Relaxed structures from a DFT study of the Σ11 (110)/(-7 -7 12)[1-10] asymmetric tilt grain boundary in bcc Mo

They can include metastable forms and reference structures, such as a clean host or a free molecule. Learned potentials proposed many of the starting structures, and made any amorphous part.

One form of the boundary (Mo140), relaxed in r2SCAN:
140
Lattice="4.4559 0 0 2.2279 17.3293 0.0002 -2.2279 -7.8916 28.8582" pbc="T T T"
Mo 4.456 10.239 1.047
Mo 2.228 11.822 1.033
Mo 4.456 13.392 1.011
Mo 4.456 0.79 1.147
Mo 2.228 8.659 1.124
Mo 2.228 14.973 1.064
Mo 4.456 16.54 1.078
Mo 2.228 2.359 1.168
Mo 4.456 3.939 1.22
Mo 2.228 5.508 1.202
Mo 4.456 7.081 1.174
Mo 4.456 11.828 3.224
Mo 2.228 13.401 3.237
Mo 0 -0.783 3.311
Mo 4.456 8.627 3.334
Mo 2.228 10.24 3.262
Mo 4.456 14.975 3.274
Mo 2.228 0.784 3.361
Mo 4.456 2.357 3.42
Mo 2.228 3.932 3.441
Mo 2.228 7.083 3.422
Mo 4.456 5.494 3.46
Mo 4.456 10.347 5.289
Mo 2.228 -0.807 5.437
Mo 4.456 13.439 5.354
Mo 2.228 2.273 5.51
Mo 2.228 5.389 5.585
Mo 2.228 8.615 5.593
Mo 2.228 11.892 5.553
Mo 2.228 14.987 5.606
Mo 0 0.769 5.728
Mo 4.456 7.045 5.759
Mo 4.456 3.915 5.928
Mo 4.456 9.175 7.387
Mo 4.456 11.952 7.471
Mo 4.456 14.806 7.561
Mo 2.228 0.327 7.706
Mo 2.228 3.076 7.876
Mo 2.228 5.699 8.092
Mo 2.228 8.296 8.378
Mo 2.228 11.024 8.502
Mo 2.228 13.788 8.554
Mo 0 -0.756 8.71
Mo 0 1.986 8.941
Mo 4.456 4.675 9.201
Mo 4.456 7.306 9.543
Mo 4.456 10.061 9.831
Mo 4.456 12.8 9.917
Mo 2.228 -1.787 10.036
Mo 2.228 0.952 10.218
Mo 2.228 3.658 10.456
Mo 2.228 6.34 10.722
Mo 2.228 9.07 10.973
Mo 2.228 11.817 11.114
Mo 0 -2.783 11.235
Mo 0 -0.058 11.4
Mo 0 2.665 11.621
Mo 4.456 5.355 11.911
Mo 4.456 8.059 12.176
Mo 4.456 10.796 12.365
Mo 4.456 13.526 12.509
Mo 2.228 -1.077 12.658
Mo 2.228 1.639 12.859
Mo 2.228 4.356 13.109
Mo 2.228 7.075 13.361
Mo 2.228 9.805 13.575
Mo 2.228 12.534 13.733
Mo 0 -2.072 13.876
Mo 0 0.65 14.054
Mo 0 3.363 14.296
Mo 4.456 6.075 14.562
Mo 4.456 8.788 14.804
Mo 4.456 11.51 14.982
Mo 2.228 -3.096 15.125
Mo 2.228 -0.367 15.283
Mo 2.228 2.363 15.498
Mo 2.228 5.082 15.749
Mo 2.228 7.799 15.999
Mo 2.228 10.515 16.2
Mo 0 -4.088 16.349
Mo 0 -1.358 16.493
Mo 0 1.379 16.682
Mo 0 4.083 16.948
Mo 4.456 6.773 17.237
Mo 4.456 9.496 17.458
Mo 4.456 12.221 17.623
Mo 2.228 -2.379 17.744
Mo 2.228 0.368 17.886
Mo 2.228 3.099 18.137
Mo 2.228 5.78 18.402
Mo 2.228 8.487 18.64
Mo 2.228 11.225 18.822
Mo 0 -3.362 18.942
Mo 0 -0.623 19.028
Mo 0 2.132 19.315
Mo 0 4.763 19.658
Mo 4.456 7.452 19.917
Mo 4.456 10.194 20.148
Mo 2.228 -4.35 20.304
Mo 2.228 -1.586 20.356
Mo 2.228 1.143 20.481
Mo 2.228 3.739 20.767
Mo 2.228 6.362 20.982
Mo 2.228 9.111 21.152
Mo 0 -5.368 21.297
Mo 0 -2.514 21.388
Mo 0 0.263 21.471
Mo 0 5.523 22.93
Mo 0 2.393 23.099
Mo 4.456 8.669 23.13
Mo 2.228 -5.549 23.253
Mo 2.228 -2.454 23.305
Mo 2.228 0.823 23.266
Mo 2.228 4.049 23.273
Mo 2.228 7.165 23.348
Mo 2.228 10.245 23.421
Mo 0 -4.001 23.505
Mo 0 -0.909 23.57
Mo 2.228 2.355 25.436
Mo 0 3.944 25.399
Mo 2.228 5.506 25.417
Mo 0 7.082 25.438
Mo 0 0.811 25.525
Mo 2.228 8.654 25.497
Mo 4.456 10.221 25.548
Mo 0 -5.537 25.585
Mo 2.228 -3.963 25.621
Mo 0 -2.39 25.634
Mo 2.228 -0.802 25.596
Mo 0 5.5 27.638
Mo 2.228 0.779 27.735
Mo 0 2.357 27.684
Mo 2.228 3.93 27.656
Mo 2.228 7.079 27.691
Mo 0 8.649 27.711
Mo 0 -7.102 27.78
Mo 2.228 -5.535 27.794
Mo 0 -3.954 27.847
Mo 2.228 -2.384 27.825
Mo 0 -0.8 27.811

One form of the boundary (Mo153), relaxed in r2SCAN:
153
Lattice="4.4559 0 0 2.2279 17.3293 0.0039 -2.2279 -7.2459 31.4946" pbc="T T T"
Mo 2.228 0 0
Mo 4.456 1.566 0.028
Mo 4.456 4.706 0.048
Mo 2.228 6.29 0.043
Mo 4.456 7.868 0.012
Mo 2.228 3.139 0.053
Mo 0 0.003 2.245
Mo 2.228 7.867 2.208
Mo 4.456 9.465 2.199
Mo 2.228 11.039 2.163
Mo 4.456 12.627 2.187
Mo 2.228 14.192 2.18
Mo 4.456 15.768 2.22
Mo 2.228 1.576 2.287
Mo 4.456 3.139 2.296
Mo 2.228 4.707 2.284
Mo 4.456 6.287 2.266
Mo 4.456 7.877 4.408
Mo 2.228 9.479 4.369
Mo 4.456 11.051 4.378
Mo 2.228 12.633 4.393
Mo 4.456 14.199 4.417
Mo 2.228 15.767 4.445
Mo 2.228 -0.001 4.507
Mo 4.456 1.575 4.524
Mo 4.456 4.716 4.532
Mo 2.228 6.262 4.463
Mo 2.228 3.126 4.561
Mo 2.228 7.988 6.422
Mo 2.228 11.094 6.479
Mo 2.228 14.179 6.536
Mo 0 -0.082 6.601
Mo 4.456 3.02 6.693
Mo 4.456 6.251 6.712
Mo 4.456 9.548 6.681
Mo 4.456 12.656 6.727
Mo 2.228 -1.566 6.825
Mo 2.228 4.671 6.871
Mo 2.228 1.555 7.035
Mo 2.228 6.789 8.503
Mo 2.228 9.59 8.584
Mo 2.228 12.445 8.685
Mo 2.228 15.26 8.829
Mo 0 0.657 8.988
Mo 4.456 3.281 9.207
Mo 4.456 5.888 9.478
Mo 4.456 8.642 9.6
Mo 4.456 11.414 9.675
Mo 4.456 14.186 9.853
Mo 2.228 -0.421 10.079
Mo 2.228 2.264 10.324
Mo 2.228 4.902 10.647
Mo 2.228 7.676 10.929
Mo 2.228 10.423 11.026
Mo 2.228 13.16 11.165
Mo 0 -1.449 11.356
Mo 0 1.243 11.582
Mo 4.456 3.934 11.831
Mo 4.456 6.68 12.067
Mo 4.456 9.439 12.218
Mo 4.456 12.163 12.362
Mo 2.228 -2.457 12.544
Mo 2.228 0.25 12.756
Mo 2.228 2.941 13.02
Mo 2.228 5.666 13.26
Mo 2.228 8.425 13.45
Mo 2.228 11.155 13.624
Mo 2.228 13.86 13.807
Mo 0 -0.774 14.012
Mo 0 1.936 14.228
Mo 4.456 4.67 14.44
Mo 4.456 7.424 14.653
Mo 4.456 10.164 14.843
Mo 4.456 12.872 15.031
Mo 2.228 -1.764 15.224
Mo 2.228 0.939 15.431
Mo 2.228 3.671 15.641
Mo 2.228 6.419 15.855
Mo 2.228 9.151 16.065
Mo 2.228 11.854 16.272
Mo 0 -2.781 16.466
Mo 0 -0.073 16.653
Mo 0 2.666 16.843
Mo 0 5.42 17.056
Mo 4.456 8.154 17.269
Mo 4.456 10.864 17.484
Mo 2.228 -3.769 17.689
Mo 2.228 -1.065 17.873
Mo 2.228 1.666 18.046
Mo 2.228 4.425 18.236
Mo 2.228 7.15 18.476
Mo 2.228 9.841 18.74
Mo 2.228 12.547 18.953
Mo 0 -2.072 19.134
Mo 0 0.652 19.278
Mo 0 3.41 19.429
Mo 0 6.157 19.665
Mo 4.456 8.847 19.914
Mo 4.456 11.539 20.14
Mo 2.228 -3.069 20.331
Mo 2.228 -0.333 20.47
Mo 2.228 2.415 20.567
Mo 2.228 5.188 20.849
Mo 2.228 7.826 21.172
Mo 2.228 10.511 21.418
Mo 0 -4.095 21.644
Mo 0 -1.324 21.821
Mo 0 1.449 21.896
Mo 0 4.203 22.018
Mo 0 6.81 22.289
Mo 4.456 9.434 22.508
Mo 2.228 -5.17 22.667
Mo 2.228 -2.354 22.811
Mo 2.228 0.501 22.912
Mo 2.228 3.301 22.993
Mo 2.228 8.535 24.461
Mo 2.228 5.42 24.626
Mo 0 -5.673 24.667
Mo 0 -2.566 24.769
Mo 0 0.543 24.815
Mo 0 3.84 24.784
Mo 0 7.07 24.803
Mo 4.456 10.173 24.895
Mo 2.228 -4.088 24.961
Mo 2.228 -1.004 25.017
Mo 2.228 2.103 25.074
Mo 2.228 6.964 26.935
Mo 2.228 3.829 27.033
Mo 0 5.374 26.964
Mo 0 8.516 26.972
Mo 2.228 10.092 26.989
Mo 2.228 -5.677 27.051
Mo 0 -4.109 27.079
Mo 2.228 -2.543 27.103
Mo 0 -0.961 27.118
Mo 2.228 0.612 27.128
Mo 0 2.214 27.089
Mo 0 3.804 29.23
Mo 2.228 5.383 29.212
Mo 0 6.951 29.201
Mo 2.228 8.515 29.209
Mo 0 -5.678 29.276
Mo 2.228 -4.101 29.316
Mo 0 -2.537 29.31
Mo 2.228 -0.949 29.333
Mo 0 0.626 29.297
Mo 2.228 2.224 29.289
Mo 4.456 10.088 29.251
Mo 0 5.385 31.449
Mo 2.228 6.952 31.443
Mo 0 2.223 31.484
Mo 2.228 3.801 31.453
Mo 0 8.524 31.469

One form of the boundary (Mo163), relaxed in r2SCAN:
163
Lattice="4.4559 0 0.001 2.2279 17.3293 0.0031 0.8876 -5.3443 33.4338" pbc="T T T"
Mo 1.114 8.665 0
Mo 3.343 10.244 0.016
Mo 5.568 11.821 0.029
Mo 3.342 13.399 0.031
Mo 5.566 14.972 0.027
Mo 3.344 16.544 0.008
Mo 1.122 0.783 2.232
Mo 3.351 2.355 2.199
Mo 1.113 3.931 2.196
Mo 3.342 5.511 2.194
Mo 1.11 7.088 2.199
Mo 3.334 8.667 2.225
Mo 5.567 10.244 2.234
Mo 3.336 11.823 2.264
Mo 5.573 13.396 2.263
Mo 3.342 14.971 2.26
Mo 5.584 16.539 2.255
Mo 1.135 2.357 4.415
Mo 3.338 3.939 4.418
Mo 1.108 5.518 4.394
Mo 3.335 7.102 4.424
Mo 5.548 8.673 4.431
Mo 3.364 0.771 4.468
Mo 3.337 10.253 4.454
Mo 5.553 11.825 4.488
Mo 3.358 13.392 4.497
Mo 5.573 14.964 4.497
Mo 3.375 16.527 4.505
Mo 3.372 2.4 6.626
Mo 1.094 3.966 6.609
Mo 3.32 5.557 6.642
Mo 5.562 7.072 6.57
Mo 5.564 10.198 6.585
Mo 1.154 0.807 6.665
Mo 3.255 8.707 6.748
Mo 5.591 13.315 6.7
Mo 3.355 14.95 6.705
Mo 3.45 -0.831 6.785
Mo 3.28 11.829 6.797
Mo 1.149 2.475 8.719
Mo 5.46 5.51 8.712
Mo 5.099 8.438 8.677
Mo 1.515 -0.679 8.848
Mo 4.943 11.261 8.816
Mo 3.386 0.997 8.943
Mo 3.228 4.124 8.944
Mo 4.596 13.988 8.982
Mo 2.845 7.344 9.558
Mo 2.733 10.149 9.794
Mo 2.559 12.843 10.044
Mo 6.607 15.484 10.209
Mo 0.688 0.929 10.819
Mo 5.029 3.716 10.92
Mo 4.934 6.448 11.029
Mo 4.942 9.15 11.133
Mo 4.861 11.865 11.339
Mo 4.722 14.564 11.56
Mo 2.755 -0.05 11.805
Mo 2.776 2.706 11.909
Mo 2.717 5.41 12.124
Mo 2.7 8.153 12.313
Mo 2.669 10.863 12.507
Mo 2.6 13.583 12.731
Mo 4.867 -1.055 12.988
Mo 4.939 1.705 13.267
Mo 4.952 4.42 13.414
Mo 4.924 7.148 13.576
Mo 4.903 9.858 13.76
Mo 4.873 12.574 13.961
Mo 2.637 -2.04 14.186
Mo 2.686 0.695 14.419
Mo 2.703 3.426 14.605
Mo 2.695 6.147 14.776
Mo 2.68 8.865 14.963
Mo 2.666 11.587 15.163
Mo 2.661 14.3 15.397
Mo 4.899 -0.315 15.634
Mo 4.908 2.41 15.841
Mo 4.91 5.133 16.02
Mo 4.906 7.848 16.201
Mo 4.904 10.573 16.387
Mo 4.903 13.296 16.608
Mo 2.676 -1.306 16.826
Mo 2.675 1.417 17.048
Mo 2.673 4.142 17.234
Mo 2.668 6.857 17.414
Mo 2.67 9.58 17.594
Mo 2.679 12.305 17.801
Mo 4.918 -2.31 18.038
Mo 4.912 0.403 18.272
Mo 4.899 3.125 18.471
Mo 4.884 5.843 18.658
Mo 4.876 8.565 18.83
Mo 4.893 11.295 19.015
Mo 4.942 14.03 19.248
Mo 2.705 -0.584 19.474
Mo 2.675 2.132 19.674
Mo 2.654 4.842 19.858
Mo 2.627 7.57 20.021
Mo 2.64 10.285 20.168
Mo 2.712 13.045 20.447
Mo 4.979 -1.593 20.704
Mo 4.909 1.127 20.927
Mo 4.879 3.837 21.122
Mo 4.862 6.58 21.311
Mo 4.802 9.284 21.525
Mo 4.823 12.04 21.63
Mo 2.857 -2.574 21.875
Mo 2.718 0.125 22.096
Mo 2.637 2.84 22.301
Mo 2.645 5.542 22.405
Mo 2.55 8.274 22.514
Mo 6.89 11.061 22.616
Mo 0.972 -3.494 23.225
Mo 5.02 -0.853 23.39
Mo 4.846 1.841 23.64
Mo 4.734 4.646 23.876
Mo 2.983 -1.998 24.453
Mo 4.351 7.866 24.49
Mo 4.192 10.993 24.492
Mo 2.636 0.729 24.618
Mo 6.064 12.669 24.587
Mo 2.119 6.48 24.722
Mo 6.429 9.515 24.716
Mo 2.48 3.552 24.758
Mo 4.299 0.161 26.637
Mo 4.129 12.821 26.649
Mo 4.224 -2.96 26.73
Mo 1.988 -1.325 26.735
Mo 4.324 3.283 26.687
Mo 2.014 1.792 26.849
Mo 4.259 6.433 26.793
Mo 6.485 8.024 26.826
Mo 4.207 9.59 26.809
Mo 6.424 11.183 26.769
Mo 2.017 4.918 26.865
Mo 4.203 -4.537 28.929
Mo 2.006 -2.974 28.938
Mo 4.221 -1.402 28.937
Mo 2.026 0.165 28.946
Mo 4.241 1.737 28.981
Mo 2.03 3.317 29.004
Mo 4.243 4.888 29.011
Mo 6.471 6.472 29.04
Mo 4.24 8.051 29.017
Mo 6.444 9.633 29.02
Mo 4.215 11.219 28.967
Mo 1.995 -4.549 31.18
Mo 4.237 -2.98 31.174
Mo 2.006 -1.406 31.171
Mo 4.243 0.167 31.17
Mo 2.012 1.746 31.201
Mo 4.245 3.323 31.21
Mo 6.469 4.902 31.235
Mo 4.237 6.479 31.24
Mo 6.466 8.059 31.239
Mo 4.228 9.635 31.236
Mo 6.457 11.207 31.202
Mo 4.235 -4.554 33.427
Mo 2.012 -2.982 33.407
Mo 4.236 -1.409 33.404
Mo 2.011 0.169 33.405
Mo 4.236 1.746 33.419

One form of the boundary (Mo158), relaxed in r2SCAN:
158
Lattice="4.4559 0 0 2.2279 17.3293 0.0051 2.2279 -1.6328 32.496" pbc="T T T"
Mo 0 0 0
Mo 2.228 1.582 0.007
Mo 4.456 3.156 0.01
Mo 2.228 4.741 0.012
Mo 4.456 6.297 0.009
Mo 2.228 7.879 0.006
Mo 2.228 0.003 2.215
Mo 4.456 1.578 2.233
Mo 2.228 3.156 2.234
Mo 2.228 6.301 2.238
Mo 4.456 7.885 2.241
Mo 2.228 9.454 2.216
Mo 4.456 11.035 2.226
Mo 2.228 12.599 2.218
Mo 4.456 14.174 2.226
Mo 2.228 15.742 2.214
Mo 4.456 4.729 2.26
Mo 4.456 -0.016 4.424
Mo 2.228 1.563 4.435
Mo 2.228 7.9 4.445
Mo 4.456 9.477 4.44
Mo 2.228 11.05 4.447
Mo 4.456 15.726 4.424
Mo 4.456 3.156 4.475
Mo 2.228 4.721 4.49
Mo 4.456 6.318 4.463
Mo 4.456 12.608 4.456
Mo 2.228 14.17 4.469
Mo 2.228 -0.197 6.568
Mo 4.456 1.489 6.612
Mo 2.228 6.41 6.574
Mo 2.228 9.552 6.583
Mo 2.228 12.631 6.636
Mo 2.228 3.123 6.675
Mo 4.456 7.985 6.748
Mo 4.456 11.094 6.748
Mo 6.684 15.686 6.666
Mo 4.456 4.709 6.817
Mo 4.456 14.165 6.863
Mo 2.228 1.28 8.509
Mo 2.228 4.98 8.615
Mo 2.228 8.078 8.66
Mo 2.228 11.045 8.765
Mo 6.684 13.955 8.883
Mo 6.684 16.868 9.089
Mo 4.456 2.339 9.263
Mo 4.456 7.277 9.722
Mo 4.456 10.051 9.775
Mo 4.456 4.754 9.882
Mo 4.456 12.899 9.897
Mo 4.456 15.698 10.137
Mo 2.228 1.002 10.891
Mo 2.228 3.636 10.983
Mo 2.228 6.392 11.105
Mo 2.228 9.088 11.131
Mo 6.684 11.864 11.231
Mo 6.684 14.621 11.412
Mo 4.456 -0.015 11.798
Mo 4.456 2.69 12.143
Mo 4.456 5.42 12.377
Mo 4.456 8.148 12.371
Mo 4.456 10.869 12.443
Mo 4.456 13.603 12.619
Mo 4.456 16.253 12.97
Mo 2.228 1.682 13.365
Mo 2.228 4.402 13.554
Mo 2.228 7.142 13.661
Mo 6.684 9.866 13.732
Mo 6.684 12.592 13.873
Mo 6.684 15.297 14.136
Mo 4.456 0.674 14.494
Mo 4.456 3.404 14.763
Mo 4.456 6.139 14.907
Mo 4.456 8.874 14.99
Mo 4.456 11.596 15.104
Mo 4.456 14.301 15.349
Mo 2.228 -0.322 15.67
Mo 2.228 2.399 15.968
Mo 2.228 5.12 16.158
Mo 2.228 7.853 16.248
Mo 6.684 10.586 16.339
Mo 6.684 13.307 16.529
Mo 6.684 16.028 16.826
Mo 4.456 1.405 17.147
Mo 4.456 4.11 17.392
Mo 4.456 6.832 17.506
Mo 4.456 9.567 17.59
Mo 4.456 12.302 17.733
Mo 4.456 15.032 18.003
Mo 2.228 0.409 18.361
Mo 2.228 3.114 18.624
Mo 2.228 5.84 18.765
Mo 6.684 8.564 18.835
Mo 6.684 11.304 18.943
Mo 6.684 14.024 19.132
Mo 4.456 -0.547 19.526
Mo 4.456 2.103 19.877
Mo 4.456 4.837 20.054
Mo 4.456 7.558 20.125
Mo 4.456 10.286 20.12
Mo 4.456 13.016 20.354
Mo 4.456 15.721 20.699
Mo 2.228 1.085 21.084
Mo 2.228 3.842 21.265
Mo 6.684 6.618 21.366
Mo 6.684 9.314 21.392
Mo 6.684 12.07 21.513
Mo 6.684 14.704 21.605
Mo 4.456 0.008 22.36
Mo 4.456 2.807 22.6
Mo 4.456 10.952 22.614
Mo 4.456 5.655 22.721
Mo 4.456 8.429 22.775
Mo 4.456 13.367 23.234
Mo 2.228 -1.162 23.408
Mo 2.228 1.751 23.614
Mo 6.684 4.661 23.732
Mo 6.684 7.628 23.836
Mo 6.684 10.726 23.881
Mo 6.684 14.426 23.988
Mo 4.456 1.54 25.633
Mo 4.456 4.612 25.748
Mo 4.456 7.721 25.749
Mo 4.456 10.997 25.68
Mo 2.228 0.02 25.83
Mo 6.684 12.583 25.822
Mo 6.684 3.075 25.861
Mo 6.684 6.154 25.914
Mo 6.684 9.296 25.922
Mo 4.456 14.217 25.884
Mo 6.684 15.903 25.929
Mo 6.684 1.536 28.027
Mo 4.456 3.098 28.04
Mo 6.684 4.656 28.05
Mo 4.456 9.388 28.033
Mo 6.684 10.985 28.007
Mo 4.456 12.55 28.021
Mo 4.456 -0.02 28.072
Mo 4.456 6.229 28.056
Mo 6.684 7.806 28.052
Mo 6.684 14.143 28.062
Mo 4.456 15.722 28.072
Mo 4.456 10.977 30.237
Mo 6.684 -0.036 30.283
Mo 4.456 1.532 30.271
Mo 6.684 3.107 30.279
Mo 4.456 4.671 30.271
Mo 6.684 6.252 30.28
Mo 4.456 7.821 30.255
Mo 6.684 9.405 30.259
Mo 6.684 12.55 30.262
Mo 4.456 14.128 30.263
Mo 6.684 15.703 30.281
Mo 6.684 7.827 32.49
Mo 4.456 9.409 32.487
Mo 6.684 10.965 32.484
Mo 4.456 12.55 32.487
Mo 6.684 14.124 32.49
